Relaxed surfaces of CsTi3O6 (Immm)

Miller indices refer to the conventional cell with roughly a = 3.9 Å, b = 17.1 Å, c = 9.0 Å. A slab's termination, or an adsorbate's site, needn't be the most stable one. Unless it was free, the lattice is the bulk crystal's, which may come from another functional.

A (010) slab (8 Cs, 48 O and 24 Ti atoms, net moment 8 μB), relaxed in r2SCAN:
80
Lattice="7.7291 0 0 0 8.9644 0 0 0 33.4235" pbc="T T F"
Cs 3.865 2.842 8.498
Cs 0 6.122 8.498
O 1.963 1.523 10.303
O 5.766 1.523 10.303
O 1.932 4.482 10.306
O 5.797 4.482 10.306
O 1.901 7.441 10.303
O 5.828 7.441 10.303
Ti 1.932 0 11.363
Ti 5.797 0 11.363
Ti 1.907 2.994 11.45
Ti 5.822 2.994 11.45
Ti 1.958 5.971 11.45
Ti 5.771 5.971 11.45
O 0 0.005 11.937
O 3.865 8.959 11.937
O 0 2.997 11.977
O 3.865 3 11.955
O 0 5.965 11.955
O 3.865 5.967 11.977
O 1.929 1.483 12.938
O 5.8 1.483 12.938
O 1.936 7.481 12.938
O 5.793 7.481 12.938
O 1.932 4.482 12.97
O 5.797 4.482 12.97
Ti 3.865 1.484 13.439
Ti 0 7.481 13.439
Ti 0 1.473 13.464
Ti 0 4.485 13.526
Ti 3.865 4.479 13.526
Ti 3.865 7.491 13.464
O 3.865 0.005 14.609
O 0 2.965 14.603
O 3.865 2.963 14.598
O 0 6.002 14.598
O 3.865 5.999 14.603
O 0 8.959 14.609
Cs 1.937 1.964 16.712
Cs 5.792 1.964 16.712
Cs 1.928 7.001 16.712
Cs 5.801 7.001 16.712
O 3.865 0.005 18.814
O 0 2.965 18.82
O 3.865 2.963 18.826
O 0 6.002 18.826
O 3.865 5.999 18.82
O 0 8.959 18.814
Ti 0 4.485 19.898
Ti 3.865 4.479 19.898
Ti 0 1.473 19.959
Ti 3.865 1.484 19.984
Ti 0 7.481 19.984
Ti 3.865 7.491 19.959
O 1.929 1.483 20.486
O 5.8 1.483 20.486
O 1.932 4.482 20.453
O 5.797 4.482 20.453
O 1.936 7.481 20.486
O 5.793 7.481 20.486
O 0 2.997 21.446
O 3.865 5.967 21.446
O 0 0.005 21.487
O 3.865 3 21.468
O 0 5.965 21.468
O 3.865 8.959 21.487
Ti 1.907 2.994 21.973
Ti 5.822 2.994 21.973
Ti 1.958 5.971 21.973
Ti 5.771 5.971 21.973
Ti 1.932 0 22.061
Ti 5.797 0 22.061
O 1.963 1.523 23.121
O 5.766 1.523 23.121
O 1.932 4.482 23.117
O 5.797 4.482 23.117
O 1.901 7.441 23.121
O 5.828 7.441 23.121
Cs 3.865 2.842 24.926
Cs 0 6.122 24.926

A (021) slab (8 Cs, 48 O and 24 Ti atoms, net moment 2.8 μB), relaxed in r2SCAN:
80
Lattice="3.8646 0 0 0 24.737 0 0 0 28.1466" pbc="T T F"
O 0 2.693 8.412
O 1.932 4.451 8.588
O 0 6.57 8.606
O 1.932 0.526 8.748
Ti 0 4.7 8.706
Ti 1.932 2.213 8.851
Cs 0 23.115 9.12
O 1.932 15.81 9.222
O 0 17.586 9.358
O 1.932 19.735 9.363
Ti 1.932 17.856 9.483
O 0 13.649 9.733
Ti 0 15.354 9.666
Cs 1.932 11.267 9.769
Ti 0 7.118 10.336
O 1.932 2.685 10.649
O 0 4.888 10.647
O 0 8.953 10.598
Ti 1.932 4.555 10.717
O 1.932 6.693 10.734
Ti 1.932 20.259 11.123
O 1.932 22.093 11.317
O 0 15.853 11.446
O 1.932 18.066 11.421
Ti 0 17.723 11.507
O 0 19.87 11.488
O 0 7.077 12.48
Ti 0 9.21 12.472
Cs 1.932 13.872 12.555
Cs 0 1.813 12.749
O 1.932 4.87 12.7
O 0 11.07 12.676
Ti 1.932 6.658 12.833
O 1.932 8.851 12.837
O 1.932 20.277 13.245
Ti 1.932 22.441 13.179
O 0 18.1 13.446
O 1.932 24.272 13.458
Ti 0 19.886 13.608
O 0 22.048 13.567
Ti 0 11.348 14.538
O 0 9.186 14.58
O 1.932 6.962 14.689
O 0 13.134 14.7
O 1.932 10.957 14.902
Ti 1.932 8.793 14.968
O 1.932 22.383 15.31
Ti 1.932 24.576 15.314
O 1.932 1.627 15.447
Cs 0 4.685 15.398
O 0 20.164 15.471
Cs 1.932 17.362 15.591
Ti 0 22.024 15.675
O 0 24.157 15.666
Ti 0 13.511 16.64
O 0 11.364 16.659
O 1.932 13.168 16.725
O 0 15.381 16.7
O 1.932 9.141 16.83
Ti 1.932 10.975 17.023
Ti 1.932 1.942 17.429
O 1.932 24.541 17.412
O 0 1.609 17.499
O 1.932 3.812 17.497
O 0 22.281 17.549
Ti 0 24.116 17.811
O 0 17.585 18.413
Cs 1.932 19.967 18.377
Ti 0 15.88 18.481
Ti 1.932 13.378 18.663
O 1.932 11.499 18.784
O 0 13.648 18.788
O 1.932 15.424 18.924
Cs 0 8.119 19.027
Ti 1.932 4.284 19.296
Ti 0 1.797 19.441
O 1.932 5.971 19.399
O 0 24.664 19.541
O 1.932 2.046 19.558
O 0 3.804 19.734

A (110) slab (6 Cs, 36 O and 18 Ti atoms, net moment 6 μB), relaxed in r2SCAN:
60
Lattice="8.9644 0 0 -4.4822 8.7381 0 0 0 27.6866" pbc="T T F"
Cs 5.917 0.098 8.232
O 0.041 3.682 9.126
O 2.938 3.718 9.124
O 5.956 3.683 9.104
O 2.883 6.274 9.248
O -2.984 6.271 9.348
O 0.057 6.252 9.267
Ti -1.492 5.136 9.366
Ti 4.457 5.202 9.406
Ti 1.481 5.032 9.467
O 4.482 1.668 10.534
O 7.438 1.671 10.511
O 1.497 1.756 10.637
Ti -0.059 2.745 10.742
Ti 3.032 2.787 10.746
Ti 5.957 2.862 10.732
O -1.496 4.251 11.184
O 4.484 4.269 11.195
O 1.493 4.479 11.203
Cs -2.009 7.903 11.679
Cs 2.08 7.831 11.951
O 5.98 2.829 12.803
O -0.005 2.855 12.777
O 2.972 2.894 12.753
Ti -1.491 4.295 13.182
Ti 1.467 4.305 13.203
Ti 4.456 4.344 13.195
O 5.987 5.399 13.413
O -0.049 5.415 13.478
O 3.02 5.411 13.503
O 1.462 0.763 14.184
O 4.531 0.759 14.208
O 7.459 0.775 14.274
Ti 0.027 1.83 14.492
Ti 3.015 1.869 14.484
Ti 5.973 1.879 14.504
O -1.498 3.346 14.883
O 1.51 3.28 14.934
O 4.487 3.32 14.91
Cs -2.08 7.082 15.736
Cs 2.009 7.009 16.008
O 2.989 1.695 16.484
O -0.002 1.906 16.492
O 5.978 1.924 16.502
Ti 1.45 3.388 16.941
Ti 4.541 3.429 16.945
Ti -1.475 3.313 16.955
O 2.985 4.418 17.049
O 0 4.506 17.153
O 6.008 4.504 17.175
Ti 3.001 1.142 18.22
Ti 0.026 0.973 18.281
Ti 5.974 1.039 18.321
O 2.984 8.642 18.338
O -2.883 8.638 18.438
O -0.057 8.66 18.42
O 1.544 2.457 18.562
O 4.441 2.492 18.56
O 7.491 2.491 18.583
Cs -1.435 6.076 19.455

A (130) slab (8 Cs, 48 O and 24 Ti atoms, net moment 8 μB), relaxed in r2SCAN:
80
Lattice="8.9644 0 0 -4.4822 10.3065 0 0 0 28.1356" pbc="T T F"
O 0 9.702 8.344
O -2.966 9.696 8.374
O 2.966 9.696 8.374
O -1.501 7.318 9.033
O 1.501 7.318 9.033
O 4.482 7.263 9.003
Ti 3.001 0.533 9.113
Ti 5.963 0.533 9.113
Ti 0 0.667 9.147
Cs 2.49 4.555 9.129
Cs 6.474 4.555 9.129
O 1.55 1.744 9.37
O 4.482 1.706 9.436
O 7.414 1.744 9.37
Ti 0 8.231 9.554
Ti -3.025 8.272 9.554
Ti 3.025 8.272 9.554
O 4.482 9.47 10.501
O -1.486 9.589 10.545
O 1.486 9.589 10.545
O -2.973 7.576 11.469
O 0 7.575 11.457
O 2.973 7.576 11.469
O -1.524 5.095 11.992
O 1.524 5.095 11.992
O 4.482 5.092 11.986
Cs 2.487 2.189 12.348
Cs 6.478 2.189 12.348
Ti -1.473 8.759 12.35
Ti 1.473 8.759 12.35
Ti 4.482 8.823 12.4
Ti 0 5.951 12.656
Ti 3.001 6.01 12.682
Ti 5.964 6.01 12.682
O -2.989 9.693 13.029
O 2.989 9.693 13.029
O 0 9.691 13.052
O -1.489 7.195 13.603
O 1.489 7.195 13.603
O 4.482 7.229 13.592
O 0 5.251 14.544
O 2.993 5.285 14.532
O 5.971 5.285 14.532
O 1.493 2.787 15.106
O 4.482 2.789 15.084
O 7.471 2.787 15.106
Ti -1.481 6.47 15.454
Ti 1.481 6.47 15.454
Ti 4.482 6.529 15.48
Ti 0 3.657 15.736
Ti 3.009 3.721 15.785
Ti 5.956 3.721 15.785
Cs -1.996 10.291 15.787
Cs 1.996 10.291 15.787
O -2.958 7.385 16.144
O 0 7.388 16.15
O 2.958 7.385 16.144
O -1.509 4.904 16.666
O 1.509 4.904 16.666
O 4.482 4.905 16.678
O 2.996 2.891 17.59
O 5.968 2.891 17.59
O 0 3.01 17.635
Ti -1.457 4.208 18.581
Ti 1.457 4.208 18.581
Ti 4.482 4.249 18.581
O 4.482 0.467 18.699
O 1.55 0.43 18.765
O 7.414 0.43 18.765
Ti 0 1.507 18.988
Ti 3.001 1.64 19.022
Ti 5.963 1.64 19.022
Cs -1.992 7.925 19.006
Cs 1.992 7.925 19.006
O 0 5.217 19.133
O 2.981 5.162 19.103
O 5.983 5.162 19.103
O 1.516 2.784 19.761
O 4.482 2.778 19.792
O 7.449 2.784 19.761

A (141) slab (8 Cs, 48 O and 24 Ti atoms, net moment 4 μB), relaxed in r2SCAN:
80
Lattice="9.7619 0 0 -1.8211 11.0904 0 0 0 27.9382" pbc="T T F"
O 7.999 1.26 8.321
O 5.951 3.906 8.452
Cs 5.407 6.749 8.635
Ti 6.818 2.574 9.066
O 6.686 9.464 9.138
O 0.91 0.172 9.295
Ti 5.574 10.864 9.629
Ti 9.412 1.641 9.688
O -0.257 8.503 9.934
O 5.935 1.17 10.003
O 8.206 3.112 10.142
Ti -1.558 9.728 10.195
O 1.826 10.564 10.198
O 1.204 2.487 10.325
Cs 0.433 5.468 10.261
Ti 2.259 0.944 10.643
O 2.454 7.77 10.823
O 4.511 9.776 10.934
O 8.672 0.466 10.97
Ti 1.145 9.047 11.086
Ti 4.961 0.256 11.456
O 5.219 7.036 11.638
O -0.324 10.5 11.697
O 3.685 1.517 11.791
O 7.324 9.038 11.86
Cs 5.48 4.021 12.003
Ti 3.849 8.245 11.984
Ti 5.853 10.523 12.352
O 7.966 6.214 12.541
O 2.439 9.774 12.572
O 6.361 0.661 12.736
Ti 6.606 7.457 12.837
O 0.341 8.213 12.758
Cs 9.15 2.858 13.145
O 0.933 5.445 13.406
O 5.186 8.962 13.45
Ti -1.128 9.8 13.374
O 3.055 7.441 13.648
Ti -0.417 6.674 13.729
O 7.307 10.953 13.677
Ti 1.656 8.958 14.209
O 3.693 4.68 14.261
O 7.946 8.191 14.291
O 5.814 6.67 14.489
O 0.305 10.188 14.532
Ti 2.366 5.832 14.564
Cs 3.672 1.684 14.793
Ti 4.394 8.176 15.101
O 6.461 3.881 15.202
O 0.897 7.42 15.18
O 8.562 5.859 15.367
O 3.034 9.419 15.397
Ti 5.148 5.109 15.587
Cs 7.342 0.521 15.935
Ti 7.151 7.388 15.955
O 9.137 3.025 16.148
O 3.677 6.594 16.078
O 1.563 5.133 16.241
O 5.782 8.596 16.3
Ti 7.86 4.286 16.482
Ti 0.094 6.586 16.852
O 4.15 4.076 16.969
O 6.489 5.857 17.004
O -1.215 7.863 17.116
Ti 0.8 3.599 17.296
O 1.856 2.056 17.613
O -0.587 5.068 17.74
Ti 2.797 5.904 17.743
Cs 0.806 10.165 17.677
O 4.615 1.43 17.796
O 6.887 3.373 17.936
O 1.495 7.13 18.005
Ti 3.41 2.901 18.25
Ti 5.426 4.769 18.309
O 2.15 4.371 18.643
O 4.315 6.169 18.8
Ti 6.004 1.968 18.872
Cs 5.594 8.883 19.303
O 6.87 0.637 19.487
O 4.823 3.282 19.617

A (001) slab (6 Cs, 36 O and 18 Ti atoms, net moment 1.2 μB), relaxed in r2SCAN:
60
Lattice="3.8646 0 0 0 17.0435 0 0 0 31.2771" pbc="T T F"
Cs 1.932 8.522 7.535
O 0 6.488 8.332
O 0 10.556 8.332
Ti 0 5.444 9.642
Ti 0 11.6 9.642
O 1.932 4.774 9.686
O 1.932 12.269 9.686
O 0 3.682 11.074
O 0 13.362 11.074
O 0 6.425 11.223
O 0 10.618 11.223
Ti 1.932 3.626 11.3
Ti 1.932 13.417 11.3
O 1.932 2.225 12.6
Ti 0 5.196 12.611
Ti 0 11.848 12.611
O 1.932 14.818 12.6
O 1.932 4.886 12.79
Cs 1.932 8.522 12.845
O 1.932 12.157 12.79
Cs 0 0 13.5
O 0 3.704 14.134
O 0 13.34 14.134
Ti 1.932 3.198 14.182
O 0 6.373 14.173
O 0 10.67 14.173
Ti 1.932 13.846 14.182
O 1.932 2.026 15.639
O 1.932 4.706 15.639
Ti 0 5.34 15.639
Ti 0 11.703 15.639
O 1.932 12.337 15.639
O 1.932 15.017 15.639
Ti 1.932 3.198 17.095
O 0 3.704 17.143
O 0 6.373 17.104
O 0 10.67 17.104
O 0 13.34 17.143
Ti 1.932 13.846 17.095
Cs 0 0 17.777
Cs 1.932 8.522 18.432
O 1.932 4.886 18.487
O 1.932 12.157 18.487
O 1.932 2.225 18.677
Ti 0 5.196 18.666
Ti 0 11.848 18.666
O 1.932 14.818 18.677
Ti 1.932 3.626 19.977
Ti 1.932 13.417 19.977
O 0 6.425 20.054
O 0 10.618 20.054
O 0 3.682 20.203
O 0 13.362 20.203
O 1.932 4.774 21.592
Ti 0 5.444 21.635
Ti 0 11.6 21.635
O 1.932 12.269 21.592
O 0 6.488 22.946
O 0 10.556 22.946
Cs 1.932 8.522 23.742

A (011) slab (4 Cs, 24 O and 12 Ti atoms, net moment 1.7 μB), relaxed in r2SCAN with the first 16 atoms held:
40
Lattice="3.8646 0 0 1.9323 9.6286 0 0 0 31.533" pbc="T T F"
O 1.932 0.226 12.778
O 1.932 5.339 13.441
Cs 3.865 3.002 13.54
O 3.865 7.494 14.02
Ti 1.932 7.001 14.279
Ti 3.865 9.52 14.626
O 1.932 9.071 14.872
O 1.932 1.596 15.409
O 1.932 6.75 16.124
O 3.865 8.903 16.661
Ti 1.932 8.454 16.907
Ti 1.932 1.345 17.254
O 3.865 0.852 17.513
Cs 3.865 5.344 17.993
O 1.932 3.007 18.092
O 1.932 8.12 18.755
O 1.932 2.613 8.318
O 3.865 4.752 8.703
Ti 1.932 4.158 8.949
O 1.932 6.35 9.484
Ti 3.865 6.491 9.652
Cs 3.865 1.021 9.79
O 3.865 8.314 10.185
O 1.932 3.936 10.815
Ti 1.932 5.657 11.533
O 3.865 6.027 11.546
Ti 3.865 8.173 12.025
O 1.932 7.702 12.228
O 1.932 0.644 19.305
Ti 3.865 0.173 19.508
O 3.865 2.319 19.987
Ti 1.932 2.689 20
O 1.932 4.41 20.718
O 3.865 0.032 21.348
Cs 3.865 7.325 21.743
Ti 3.865 1.855 21.881
O 1.932 1.996 22.049
Ti 1.932 4.188 22.584
O 3.865 3.594 22.83
O 1.932 5.733 23.215

A (110) slab (6 Cs, 36 O and 18 Ti atoms, net moment 6 μB), relaxed in r2SCAN:
60
Lattice="8.9644 0 0 -4.4822 8.7381 0 0 0 26.7569" pbc="T T F"
O 1.543 2.678 8.011
O 7.421 2.678 8.011
O 4.482 2.605 8.179
Ti 0 3.637 8.498
Ti 3.007 3.694 8.571
Ti 5.958 3.694 8.571
O 4.482 5.092 8.839
O -1.518 5.12 8.872
O 1.518 5.12 8.872
Cs 2.377 0.051 9.302
Cs 6.587 0.051 9.302
O 2.99 3.639 10.475
O 5.975 3.639 10.475
O 0 3.695 10.486
Ti -1.463 5.176 10.716
Ti 1.463 5.176 10.716
Ti 4.482 5.222 10.755
O -2.984 6.268 11.031
O 0 6.313 11.031
O 2.984 6.268 11.031
O 1.508 1.64 11.936
O 7.457 1.64 11.936
O 4.482 1.625 11.975
Ti 0 2.694 12.225
Ti 3 2.739 12.245
Ti 5.965 2.739 12.245
O -1.5 4.216 12.541
O 1.5 4.216 12.541
O 4.482 4.235 12.531
Cs -1.957 7.883 13.378
Cs 1.957 7.883 13.378
O 0 2.793 14.226
O 2.982 2.813 14.216
O 5.982 2.813 14.216
Ti -1.483 4.29 14.512
Ti 1.483 4.29 14.512
Ti 4.482 4.335 14.532
O 0 5.404 14.782
O 2.974 5.389 14.821
O 5.99 5.389 14.821
O 4.482 0.716 15.726
O 1.498 0.76 15.726
O 7.466 0.76 15.726
Ti 0 1.807 16.002
Ti 3.019 1.853 16.041
Ti 5.945 1.853 16.041
O 4.482 3.334 16.27
O -1.492 3.39 16.282
O 1.492 3.39 16.282
Cs -2.105 6.978 17.455
Cs 2.105 6.978 17.455
O 0 1.937 17.918
O 2.964 1.909 17.885
O 6 1.909 17.885
Ti -1.476 3.335 18.186
Ti 1.476 3.335 18.186
Ti 4.482 3.392 18.259
O 0 4.424 18.578
O 2.939 4.351 18.746
O 6.026 4.351 18.746
